Relaxed structures from a DFT study of Cl on O's site in amorphous In-Ga-Zn oxide (In:Ga:Zn = 1:3:2)

They can include metastable forms and reference structures, such as a clean host or a free molecule. Learned potentials proposed many of the starting structures, and made any amorphous part.

A periodic cell (ClGa36In12O95Zn24, charge +1), relaxed in r2SCAN:
168
Lattice="12.8426 0 0 0 12.8426 0 0 0 12.8426" pbc="T T T"
O 8.358 11.82 0.114
O 7.039 1.36 0.171
In 2.159 3.098 0.228
Ga 10.167 12.09 0.24
Ga 5.899 2.83 0.287
Zn 10.114 7.757 0.282
O 4.055 8.596 0.306
O 6.393 9.91 0.297
In 8.822 2.591 0.39
Zn 0.115 5.814 0.463
In 3.516 6.468 0.468
Zn 11.956 2.825 0.658
O 7.239 4.04 0.71
O 0.758 12.037 0.759
O 10.356 3.852 0.886
O 1.589 6.887 1.137
O 11.351 6.595 1.229
O 2.202 1.272 1.332
O 4.402 2.955 1.299
In 7.256 6.083 1.286
O 9.724 9.368 1.251
In 4.505 10.518 1.264
O 0.611 4.084 1.373
Zn 0.731 8.485 1.405
Ga 7.271 12.757 1.419
Zn 7.796 9.553 1.655
O 10.843 11.914 1.919
O 5.42 12.545 1.928
Zn 4.084 1.172 2.116
Ga 10.476 5.242 2.105
O 6.853 7.868 2.187
O 8.747 1.265 2.328
O 4.247 5.733 2.268
O 12.697 9.822 2.432
Ga 10.875 10.08 2.435
Ga 1.094 11.238 2.413
O 2.689 10.383 2.46
Zn 0.751 1.37 2.623
O 11.715 1.904 2.598
O 8.814 5.709 2.662
O 7.78 11.396 2.657
Ga 10.477 0.598 2.877
Zn 5.147 4.009 2.889
Zn 0.516 4.974 3.084
O 5.153 9.798 3.261
O 6.295 2.348 3.366
O 11.459 4.831 3.655
Zn 6.028 11.464 3.661
O 1.145 12.608 3.671
Ga 3.35 6.112 3.801
Zn 5.897 7.989 3.804
Ga 8.053 2.103 3.893
O 1.537 6.335 3.919
O 3.523 1.71 3.983
O 6.451 5.167 4.142
O 10.188 9.988 4.116
Zn 8.905 11.462 4.349
Cl 0.951 3.019 4.385
Zn 11.123 3.03 4.425
Ga 8.277 5.188 4.363
In 3.393 9.785 4.433
O 9.095 3.491 4.458
O 10.132 0.13 4.571
O 3.916 4.467 4.573
O 4.025 7.601 4.684
O 4.451 12.263 4.712
Ga 2.608 0.177 4.778
O 11.905 7.522 4.87
In 5.505 1.223 4.968
Ga 0.881 7.581 5.138
O 1.452 9.316 5.11
O 7.214 11.431 5.309
Ga 3.1 2.998 5.448
Zn 11.095 5.845 5.377
Ga 10.938 8.963 5.412
O 6.982 8.304 5.46
O 7.618 1.426 5.605
O 9.185 6.274 5.551
Ga 5.56 4.622 5.708
O 2.445 11.481 5.88
O 11.322 2.29 6.189
Ga 6.512 9.919 6.164
O 4.676 10.004 6.226
Zn 11.099 0.363 6.321
O 4.994 2.837 6.287
O 2.714 1.259 6.36
Ga 0.811 10.748 6.418
Ga 8.368 7.636 6.494
Zn 3.576 7.299 6.614
O 12.04 9.8 6.607
O 7.142 4.582 6.747
O 1.584 6.928 6.714
O 9.656 8.897 6.745
Ga 4.159 11.732 6.735
O 12.083 5.032 6.812
Zn 8.139 2.919 6.901
O 5.476 0.207 7.021
O 2.26 3.759 6.973
O 4.731 5.736 6.963
O 12.743 12.333 7.04
In 7.645 12.618 7.176
O 9.655 12.299 7.317
Ga 11.377 3.477 7.582
Zn 10.302 10.573 7.65
Ga 0.587 5.815 7.823
O 7.19 10.529 7.758
Ga 5.325 1.81 7.947
Ga 2.145 2.15 7.871
O 9.566 3.533 8.066
Zn 3.516 4.745 8.222
O 7.593 7.515 8.194
O 1.242 10.148 8.23
O 7.129 1.845 8.34
In 6.472 5.78 8.309
O 3.807 8.243 8.277
Zn 12.57 8.898 8.358
O 3.685 11.537 8.517
Ga 2.974 9.842 8.699
O 3.879 2.653 8.83
O 12.417 7.088 8.832
O 1.856 5.287 9.07
In 0.139 12.233 9.107
O 1.207 1.355 9.151
O 12.228 3.633 9.18
O 11.479 10.335 9.259
In 7.099 9.27 9.36
O 4.768 5.724 9.602
Ga 9.14 4.08 9.741
O 11.54 0.868 9.893
Ga 4.235 7.546 9.933
O 7.506 5.051 10.033
O 5.29 0.728 10.076
Ga 12.791 2.269 10.229
O 8.514 0.012 10.32
Zn 7.15 1.452 10.308
O 10.085 5.543 10.331
Ga 11.619 6.539 10.398
O 3.525 9.717 10.445
O 6.318 10.919 10.469
Ga 4.197 2.104 10.604
O 5.92 8.053 10.593
O 8.76 9.886 10.563
In 4.431 11.665 10.556
Ga 9.969 1.047 10.74
Ga 10.566 9.723 10.73
Ga 1.835 5.689 10.827
O 8.919 2.639 10.904
Zn 8.533 6.448 11.005
O 1.086 12.024 10.995
O 2.861 7.207 11.123
Zn 5.753 5.093 11.18
O 5.527 3.166 11.336
O 10.88 8.016 11.271
Ga 7.854 11.381 11.255
O 0.106 5.793 11.399
O 2.859 1.611 11.666
Zn 2.533 9.046 11.92
O 0.277 2.469 12.015
O 11.161 11.021 11.963
O 2.853 4.76 12.081
Ga 0.17 10.976 12.196
O 0.749 9.293 12.444
Ga 2.14 0.081 12.544
Ga 5.848 8.29 12.477
O 3.613 11.768 12.519
O 10.3 1.043 12.61
O 8.269 7.218 12.635
O 5.61 6.361 12.665

A periodic cell (ClGa36In12O95Zn24, charge +1), relaxed in HSE06:
168
Lattice="12.8426 0 0 0 12.8426 0 0 0 12.8426" pbc="T T T"
O 8.335 11.807 0.092
O 7.046 1.373 0.204
In 2.138 3.1 0.204
Ga 10.139 12.082 0.241
Ga 5.908 2.843 0.291
Zn 10.138 7.758 0.295
O 4.02 8.595 0.296
O 6.356 9.877 0.325
In 8.818 2.59 0.407
Zn 0.128 5.825 0.467
In 3.512 6.466 0.479
Zn 11.961 2.837 0.67
O 7.243 4.058 0.692
O 0.775 12.042 0.757
O 10.349 3.839 0.893
O 1.596 6.911 1.123
O 11.352 6.574 1.24
O 2.203 1.29 1.313
O 4.419 2.96 1.305
In 7.274 6.101 1.27
O 9.734 9.374 1.254
In 4.483 10.509 1.266
O 0.617 4.088 1.378
Zn 0.759 8.52 1.399
Ga 7.243 12.738 1.398
Zn 7.794 9.531 1.649
O 10.825 11.919 1.912
O 5.402 12.531 1.914
Zn 4.083 1.186 2.11
Ga 10.473 5.229 2.108
O 6.902 7.846 2.236
O 8.766 1.287 2.339
O 4.235 5.739 2.273
O 12.699 9.843 2.432
Ga 10.879 10.092 2.434
Ga 1.099 11.249 2.411
O 2.679 10.369 2.463
Zn 0.774 1.385 2.634
O 11.732 1.899 2.601
O 7.77 11.408 2.643
O 8.806 5.671 2.656
Ga 10.482 0.607 2.868
Zn 5.14 4.011 2.898
Zn 0.504 4.957 3.104
O 5.13 9.79 3.258
O 6.297 2.335 3.372
Zn 6.02 11.448 3.65
O 11.446 4.824 3.666
O 1.17 12.615 3.661
Ga 3.342 6.109 3.804
Zn 5.896 7.991 3.813
Ga 8.052 2.098 3.896
O 1.532 6.335 3.913
O 3.518 1.714 3.985
O 10.197 9.99 4.113
O 6.449 5.149 4.16
Zn 8.906 11.466 4.33
Cl 0.949 3.015 4.41
Zn 11.11 3.026 4.437
Ga 8.273 5.183 4.358
In 3.386 9.773 4.434
O 9.078 3.486 4.488
O 10.14 0.131 4.558
O 3.909 4.47 4.58
O 4.015 7.596 4.683
O 4.458 12.278 4.71
Ga 2.62 0.177 4.778
O 11.907 7.528 4.888
In 5.502 1.226 4.959
Ga 0.883 7.578 5.138
O 1.464 9.307 5.122
O 7.214 11.416 5.297
Ga 3.105 2.994 5.449
Zn 11.083 5.857 5.385
Ga 10.944 8.974 5.412
O 6.977 8.311 5.474
O 7.607 1.415 5.602
O 9.166 6.272 5.552
Ga 5.557 4.626 5.717
O 2.446 11.483 5.875
O 11.324 2.293 6.202
Ga 6.501 9.922 6.164
O 4.669 10.018 6.21
Zn 11.091 0.366 6.322
O 4.997 2.836 6.271
O 2.733 1.248 6.361
Ga 0.819 10.75 6.434
Ga 8.369 7.644 6.491
Zn 3.57 7.29 6.615
O 12.046 9.805 6.604
O 1.582 6.909 6.705
O 9.661 8.897 6.739
Ga 4.158 11.739 6.73
O 7.121 4.57 6.774
O 12.073 5.04 6.824
Zn 8.143 2.921 6.901
O 5.479 0.209 7.015
O 2.281 3.731 6.985
O 4.73 5.733 6.972
O 12.737 12.322 7.063
In 7.638 12.605 7.14
O 9.638 12.289 7.3
Ga 11.373 3.483 7.588
Zn 10.316 10.577 7.653
Ga 0.578 5.824 7.829
O 7.162 10.535 7.758
Ga 5.337 1.827 7.905
Ga 2.172 2.125 7.877
O 9.566 3.531 8.075
Zn 3.511 4.74 8.224
O 7.585 7.519 8.187
O 1.26 10.141 8.224
O 7.121 1.836 8.332
In 6.479 5.783 8.312
O 3.81 8.249 8.271
Zn 12.579 8.91 8.361
O 3.71 11.535 8.516
Ga 2.988 9.85 8.694
O 3.902 2.606 8.833
O 12.423 7.097 8.837
O 1.199 1.357 9.142
O 1.851 5.288 9.07
In 0.129 12.251 9.116
O 12.226 3.628 9.18
In 7.103 9.269 9.349
O 11.486 10.339 9.265
O 4.781 5.72 9.594
Ga 9.143 4.082 9.745
O 11.541 0.876 9.91
Ga 4.234 7.53 9.91
O 7.516 5.065 10.032
O 5.316 0.697 10.161
Ga 12.794 2.273 10.225
O 8.536 0.015 10.314
Zn 7.165 1.436 10.282
O 10.1 5.54 10.316
Ga 11.623 6.545 10.397
O 3.517 9.731 10.44
O 8.772 9.89 10.525
O 6.328 10.887 10.486
Ga 4.219 2.079 10.615
O 5.905 8.063 10.573
In 4.451 11.645 10.564
Ga 10.574 9.724 10.731
Ga 9.972 1.06 10.753
Ga 1.832 5.696 10.825
O 8.918 2.641 10.904
Zn 8.56 6.446 11.003
O 1.065 12.038 10.995
O 2.866 7.205 11.098
Zn 5.763 5.099 11.181
Ga 7.875 11.383 11.219
O 10.878 8.018 11.266
O 5.506 3.178 11.352
O 0.111 5.815 11.4
O 2.849 1.619 11.652
Zn 2.511 9.031 11.889
O 0.269 2.492 12.008
O 11.151 11.025 11.967
O 2.829 4.777 12.1
Ga 0.159 10.997 12.201
Ga 5.788 8.304 12.444
O 0.74 9.317 12.438
Ga 2.15 0.085 12.536
O 3.612 11.766 12.513
O 10.273 1.032 12.616
O 8.312 7.189 12.643
O 5.607 6.385 12.666

A periodic cell (Ga36In12O96Zn24), relaxed in r2SCAN:
168
Lattice="12.8426 0 0 0 12.8426 0 0 0 12.8426" pbc="T T T"
O 8.321 11.814 0.096
O 7.029 1.372 0.241
In 2.166 3.111 0.187
Ga 5.893 2.851 0.269
Zn 10.115 7.736 0.347
O 4.002 8.615 0.288
Ga 10.129 12.103 0.267
In 8.822 2.593 0.432
O 6.356 9.87 0.372
In 3.478 6.487 0.464
O 7.241 4.073 0.616
Zn 0.085 5.86 0.556
Zn 12.007 2.805 0.709
O 0.722 12.074 0.712
O 10.389 3.812 0.909
O 1.573 6.962 1.136
O 2.207 1.284 1.281
O 4.38 2.984 1.256
In 7.265 6.082 1.325
O 11.277 6.535 1.319
O 9.713 9.388 1.261
In 4.447 10.523 1.267
O 0.647 4.099 1.363
Zn 0.801 8.595 1.445
Ga 7.189 12.71 1.379
Zn 7.784 9.529 1.693
O 5.358 12.522 1.903
O 10.783 11.963 1.952
Zn 4.067 1.179 2.053
Ga 10.464 5.139 2.203
O 4.183 5.753 2.27
O 6.937 7.838 2.316
O 8.83 1.401 2.393
O 12.672 9.896 2.434
O 2.605 10.389 2.438
Ga 1.042 11.341 2.386
Ga 10.849 10.124 2.452
O 11.85 1.904 2.647
O 8.753 5.502 2.727
O 7.739 11.44 2.656
Zn 0.978 1.617 2.782
Ga 10.531 0.685 2.932
Zn 5.065 4.035 2.89
Zn 0.586 4.798 3.179
O 6.25 2.428 3.32
O 5.097 9.79 3.26
O 11.476 4.72 3.728
Zn 5.988 11.458 3.685
O 1.111 12.672 3.654
Ga 3.276 6.124 3.8
Zn 5.848 7.952 3.845
O 3.413 1.72 3.877
Ga 8.01 2.163 3.905
O 1.464 6.332 3.919
O 1.032 3.099 4.135
O 10.137 9.981 4.12
O 6.298 5.265 4.174
Zn 8.886 11.502 4.344
In 3.331 9.781 4.418
Zn 11.879 2.921 4.525
Ga 8.129 5.202 4.47
O 10.173 0.097 4.589
O 3.763 4.45 4.563
O 3.956 7.609 4.685
O 4.418 12.304 4.698
Ga 2.576 0.172 4.753
O 8.84 3.522 4.806
In 5.374 1.333 4.915
O 11.822 7.501 4.891
Ga 0.797 7.567 5.139
O 1.401 9.303 5.114
Ga 2.578 3.087 5.189
O 7.194 11.353 5.297
Zn 11.009 5.79 5.352
Ga 10.864 8.951 5.427
O 7.497 1.314 5.504
O 9.131 6.334 5.545
O 6.883 8.261 5.535
Ga 5.42 4.623 5.721
O 2.407 11.494 5.881
O 2.516 1.377 6.208
Ga 6.453 9.9 6.192
O 4.615 10.015 6.206
Zn 11.066 0.347 6.339
O 11.508 2.241 6.254
O 5 2.868 6.291
Ga 0.775 10.717 6.418
Ga 8.316 7.647 6.534
Zn 3.491 7.312 6.615
O 11.996 9.766 6.617
Zn 8.135 3.015 6.745
O 7.059 4.673 6.733
O 1.511 6.941 6.726
Ga 4.131 11.74 6.726
O 12.03 5.027 6.808
O 9.577 8.94 6.76
O 2.081 3.815 6.912
O 5.399 0.238 7.011
O 4.618 5.744 6.98
O 12.703 12.289 7.047
In 7.581 12.639 7.1
O 9.596 12.299 7.313
Ga 11.356 3.474 7.6
Zn 10.284 10.591 7.671
Ga 2.083 2.193 7.794
Ga 0.547 5.78 7.821
O 7.062 10.569 7.789
Ga 5.326 1.883 7.871
O 9.54 3.525 8.034
Zn 3.438 4.719 8.185
O 7.555 7.529 8.238
O 1.217 10.116 8.22
O 7.135 1.883 8.254
In 6.405 5.804 8.317
O 3.788 8.256 8.271
Zn 12.54 8.87 8.365
O 3.641 11.557 8.51
Ga 2.951 9.854 8.695
O 3.836 2.666 8.773
O 12.394 7.061 8.861
O 1.178 1.387 9.101
O 1.815 5.271 9.086
In 0.125 12.253 9.093
O 12.181 3.664 9.214
O 11.456 10.311 9.275
In 7.058 9.286 9.374
O 4.729 5.725 9.622
Ga 9.104 4.082 9.707
O 11.525 0.883 9.888
Ga 4.194 7.539 9.923
O 7.478 5.063 10.026
O 5.303 0.746 10.069
Zn 7.161 1.484 10.203
Ga 12.782 2.284 10.223
O 8.506 0.032 10.29
O 10.056 5.533 10.331
Ga 11.592 6.524 10.431
O 3.505 9.743 10.438
O 8.742 9.9 10.54
O 6.285 10.903 10.544
In 4.411 11.696 10.541
Ga 4.188 2.119 10.551
O 5.873 8.059 10.596
Ga 9.955 1.067 10.74
Ga 1.784 5.708 10.838
Ga 10.543 9.708 10.753
O 8.887 2.643 10.879
Zn 8.514 6.416 11.048
O 1.061 12.032 10.963
O 2.806 7.236 11.101
Zn 5.738 5.112 11.201
Ga 7.858 11.413 11.216
O 5.5 3.18 11.317
O 10.85 8.004 11.311
O 0.076 5.813 11.465
O 2.843 1.621 11.605
Zn 2.487 9.07 11.89
O 0.276 2.459 12.009
O 11.116 11.037 11.969
O 2.843 4.794 12.067
Ga 0.13 11.002 12.172
O 0.714 9.323 12.44
Ga 2.11 0.111 12.517
Ga 5.79 8.307 12.464
O 3.579 11.784 12.501
O 10.265 1.043 12.605
O 5.593 6.388 12.698
O 8.275 7.201 12.675

A periodic cell (ClGa36In12O95Zn24, charge -1), relaxed in r2SCAN:
168
Lattice="12.8426 0 0 0 12.8426 0 0 0 12.8426" pbc="T T T"
O 8.351 11.84 0.102
O 7.027 1.376 0.226
In 2.194 3.136 0.234
O 4.09 8.6 0.202
Ga 5.89 2.85 0.343
Zn 11.995 3.167 0.34
Zn 10.128 7.748 0.334
O 6.39 9.909 0.313
Ga 10.166 12.085 0.275
In 3.586 6.469 0.37
In 8.83 2.558 0.502
Zn 0.208 5.951 0.596
O 0.741 12.081 0.688
O 7.241 4.034 0.818
O 10.374 3.816 0.967
O 1.724 6.988 1.04
O 11.332 6.543 1.224
O 9.729 9.411 1.215
In 4.485 10.491 1.233
O 2.157 1.314 1.319
O 4.369 2.974 1.333
O 0.63 4.107 1.368
In 7.264 6.106 1.357
Ga 7.21 12.734 1.413
Zn 1.153 8.677 1.482
Zn 7.798 9.552 1.651
O 5.338 12.566 1.906
O 10.819 11.923 1.965
Zn 3.998 1.217 2.226
Ga 10.535 5.216 2.193
O 4.296 5.822 2.206
O 6.865 7.902 2.258
O 2.554 10.146 2.301
Ga 1.079 11.249 2.321
O 8.703 1.251 2.416
O 12.709 9.833 2.383
Ga 10.908 10.057 2.413
Zn 0.652 1.369 2.566
O 7.694 11.379 2.636
O 8.868 5.754 2.692
O 11.685 1.877 2.886
Zn 5.126 4.084 2.883
Ga 10.427 0.566 2.997
Zn 0.703 4.523 3.348
O 5.045 9.882 3.273
O 6.164 2.347 3.43
O 1.243 12.6 3.489
O 11.547 4.735 3.703
Ga 3.313 6.21 3.689
O 1.497 6.408 3.748
Zn 5.923 11.574 3.687
Zn 5.822 8.044 3.808
Ga 7.928 2.113 3.955
O 3.241 1.861 4.056
O 6.427 5.22 4.064
O 10.176 9.892 4.07
Zn 8.847 11.307 4.28
O 9.015 3.525 4.351
Ga 8.239 5.231 4.4
Zn 11.015 2.988 4.474
O 3.908 4.587 4.52
In 3.298 9.864 4.454
O 10.058 12.8 4.644
O 3.973 7.67 4.654
O 4.419 12.425 4.71
Ga 2.322 3.49 4.815
O 11.87 7.488 4.81
Ga 2.424 0.315 4.885
In 5.226 1.452 5.101
Ga 0.847 7.52 5.063
O 1.405 9.259 5.099
Zn 11.085 5.818 5.329
O 7.169 11.323 5.259
Ga 10.882 8.884 5.41
O 9.205 6.389 5.485
O 6.841 8.281 5.521
Cl 0.548 1.564 5.592
O 7.599 1.48 5.686
Ga 5.52 4.679 5.66
O 2.308 11.491 5.773
Ga 6.346 9.906 6.191
O 10.819 2.339 6.284
O 4.538 10.186 6.253
Zn 10.989 0.384 6.367
O 5.18 2.99 6.433
Ga 0.769 10.647 6.41
Ga 8.316 7.674 6.486
O 3.219 0.892 6.644
O 7.231 4.772 6.573
Zn 3.519 7.253 6.563
O 12.041 9.62 6.631
O 2.303 3.645 6.734
O 1.539 6.837 6.656
O 9.573 8.979 6.704
O 12.056 4.997 6.77
Ga 4.084 11.999 6.77
Zn 8.07 3.001 6.961
O 4.727 5.761 6.951
In 7.676 12.509 6.996
O 12.52 12.113 7.124
O 5.665 0.263 7.163
O 9.63 12.273 7.441
Ga 11.221 3.544 7.602
Zn 10.475 10.597 7.632
Ga 2.276 2.068 7.677
O 7.101 10.495 7.743
Ga 0.552 5.749 7.816
Ga 5.389 1.924 7.991
O 9.459 3.756 8.137
Zn 3.513 4.653 8.071
O 7.624 7.497 8.21
O 3.888 8.228 8.187
O 1.318 10.046 8.165
In 6.511 5.736 8.277
Zn 12.65 8.828 8.411
O 3.666 11.586 8.537
O 7.028 2.405 8.611
Ga 3.082 9.846 8.584
O 3.852 2.696 8.843
O 12.434 7.015 8.882
O 1.193 1.398 8.976
O 1.865 5.177 9.007
O 12.167 3.714 9.146
In 0.151 12.274 9.106
O 11.566 10.275 9.303
In 7.141 9.273 9.35
O 4.801 5.706 9.558
O 11.546 0.928 9.892
Ga 9.092 4.131 9.855
Ga 4.284 7.528 9.853
Ga 12.838 2.327 10.086
O 7.509 5.152 10.098
O 5.299 0.746 10.152
O 8.508 0.116 10.336
Zn 7.136 1.551 10.358
O 3.602 9.685 10.354
O 10.098 5.54 10.506
Ga 11.648 6.509 10.482
O 8.799 9.941 10.534
O 6.345 10.912 10.491
In 4.452 11.668 10.532
Ga 4.196 2.139 10.6
O 5.962 8.042 10.561
Ga 9.992 1.104 10.788
Ga 1.856 5.649 10.768
Ga 10.593 9.719 10.751
O 1.103 12.054 10.949
O 8.969 2.698 11.023
O 2.874 7.187 11.005
Zn 8.537 6.529 11.06
Zn 5.756 5.097 11.152
Ga 7.887 11.446 11.212
O 10.885 8.013 11.307
O 5.519 3.183 11.397
O 0.168 5.797 11.468
O 2.859 1.628 11.665
Zn 2.558 9.027 11.793
O 0.336 2.595 11.866
O 2.912 4.749 12.02
O 11.172 11.042 11.969
Ga 0.191 10.984 12.14
Ga 5.901 8.298 12.43
O 0.824 9.332 12.425
Ga 2.158 0.106 12.529
O 3.588 11.741 12.491
O 10.308 1.035 12.649
O 5.675 6.365 12.648
O 8.239 7.3 12.691

A periodic cell (ClGa36In12O95Zn24, charge -1), relaxed in HSE06:
168
Lattice="12.8426 0 0 0 12.8426 0 0 0 12.8426" pbc="T T T"
O 8.306 11.809 0.044
In 2.18 3.135 0.208
O 4.04 8.597 0.196
O 7.029 1.373 0.286
Zn 10.149 7.758 0.345
O 6.335 9.882 0.348
Ga 10.114 12.069 0.276
Ga 5.897 2.853 0.353
Zn 12.006 3.182 0.351
In 3.571 6.467 0.392
In 8.83 2.548 0.551
Zn 0.213 5.962 0.595
O 0.75 12.085 0.684
O 7.244 4.043 0.801
O 10.375 3.814 0.962
O 1.717 7.012 1.039
O 11.334 6.539 1.236
O 9.729 9.426 1.216
In 4.431 10.474 1.238
O 2.156 1.333 1.297
O 4.385 2.974 1.344
In 7.282 6.116 1.333
Ga 7.106 12.648 1.32
O 0.64 4.115 1.358
Zn 1.148 8.708 1.475
Zn 7.788 9.523 1.637
O 5.276 12.524 1.872
O 10.785 11.936 1.956
Zn 3.978 1.222 2.208
Ga 10.534 5.21 2.189
O 4.282 5.827 2.216
O 6.898 7.877 2.289
O 2.538 10.144 2.306
Ga 1.081 11.269 2.32
O 12.7 9.868 2.387
Ga 10.902 10.079 2.415
O 8.801 1.35 2.456
Zn 0.721 1.42 2.636
O 7.672 11.412 2.603
O 8.856 5.708 2.682
O 11.737 1.889 2.915
Zn 5.125 4.085 2.895
Ga 10.468 0.595 2.993
Zn 0.697 4.525 3.346
O 5.019 9.869 3.273
O 6.202 2.348 3.429
O 1.307 12.611 3.479
O 11.537 4.746 3.705
Ga 3.311 6.2 3.704
Zn 5.916 11.55 3.675
O 1.499 6.399 3.765
Zn 5.822 8.036 3.815
Ga 7.962 2.129 3.966
O 3.267 1.85 4.058
O 6.423 5.213 4.091
O 10.162 9.889 4.061
Zn 8.855 11.339 4.242
Ga 8.234 5.237 4.395
Zn 11.028 3 4.487
O 9.012 3.543 4.45
O 3.906 4.584 4.527
In 3.298 9.843 4.471
O 10.096 12.793 4.626
O 3.971 7.657 4.665
O 4.457 12.438 4.721
Ga 2.334 3.469 4.82
O 11.874 7.503 4.831
Ga 2.473 0.299 4.894
In 5.264 1.453 5.071
Ga 0.85 7.517 5.072
O 1.415 9.25 5.109
O 7.186 11.314 5.24
Zn 11.074 5.836 5.329
Ga 10.887 8.906 5.405
O 9.188 6.39 5.484
O 6.851 8.286 5.522
Cl 0.597 1.526 5.604
O 7.605 1.468 5.684
Ga 5.516 4.684 5.675
O 2.333 11.475 5.766
Ga 6.362 9.908 6.181
O 4.561 10.192 6.239
O 10.893 2.331 6.291
Zn 10.999 0.373 6.363
O 5.187 2.977 6.4
Ga 0.788 10.656 6.424
Ga 8.316 7.673 6.487
O 7.207 4.782 6.613
Zn 3.511 7.24 6.577
O 12.039 9.657 6.616
O 3.246 0.871 6.658
O 2.313 3.612 6.737
O 1.534 6.824 6.659
O 9.59 8.956 6.71
O 12.036 5.018 6.782
Ga 4.12 11.994 6.778
Zn 8.056 3.016 6.96
O 4.707 5.742 6.971
In 7.683 12.498 6.966
O 12.552 12.122 7.146
O 5.692 0.256 7.183
O 9.626 12.262 7.418
Ga 11.226 3.55 7.603
Zn 10.456 10.583 7.642
Ga 2.276 2.036 7.672
O 7.112 10.49 7.732
Ga 0.538 5.756 7.826
Ga 5.385 1.933 7.95
O 9.466 3.711 8.149
Zn 3.493 4.626 8.077
O 1.339 10.015 8.146
O 7.604 7.499 8.203
O 3.903 8.233 8.189
In 6.498 5.742 8.293
Zn 12.645 8.843 8.396
O 3.701 11.567 8.539
O 6.995 2.431 8.61
Ga 3.089 9.843 8.588
O 3.865 2.656 8.845
O 12.435 7.03 8.885
O 1.184 1.405 8.977
O 1.858 5.183 9.011
O 12.187 3.726 9.131
In 0.121 12.311 9.121
In 7.127 9.264 9.332
O 11.563 10.278 9.303
O 4.806 5.703 9.569
Ga 4.273 7.512 9.844
O 11.538 0.958 9.907
Ga 9.084 4.127 9.852
Ga 12.839 2.346 10.081
O 7.514 5.162 10.099
O 5.32 0.712 10.236
O 8.521 0.13 10.302
Zn 7.14 1.553 10.324
O 3.579 9.691 10.358
O 10.109 5.533 10.472
Ga 11.646 6.515 10.473
O 8.806 9.943 10.472
O 6.346 10.88 10.491
In 4.461 11.646 10.54
Ga 4.215 2.113 10.605
O 5.937 8.056 10.551
Ga 10.592 9.718 10.745
Ga 9.983 1.125 10.799
Ga 1.848 5.654 10.77
O 1.062 12.066 10.947
O 8.955 2.703 11.027
O 2.863 7.186 10.986
Zn 8.568 6.521 11.059
Ga 7.905 11.452 11.131
Zn 5.763 5.098 11.164
O 10.87 8.012 11.296
O 5.5 3.186 11.418
O 0.163 5.814 11.464
O 2.849 1.632 11.649
Zn 2.515 9.009 11.77
O 0.331 2.617 11.855
O 2.89 4.771 12.043
O 11.145 11.045 11.97
Ga 0.164 11.004 12.148
Ga 5.826 8.315 12.406
O 0.795 9.354 12.422
Ga 2.154 0.109 12.516
O 3.569 11.734 12.476
O 10.26 1.015 12.652
O 5.663 6.392 12.654
O 8.286 7.263 12.702
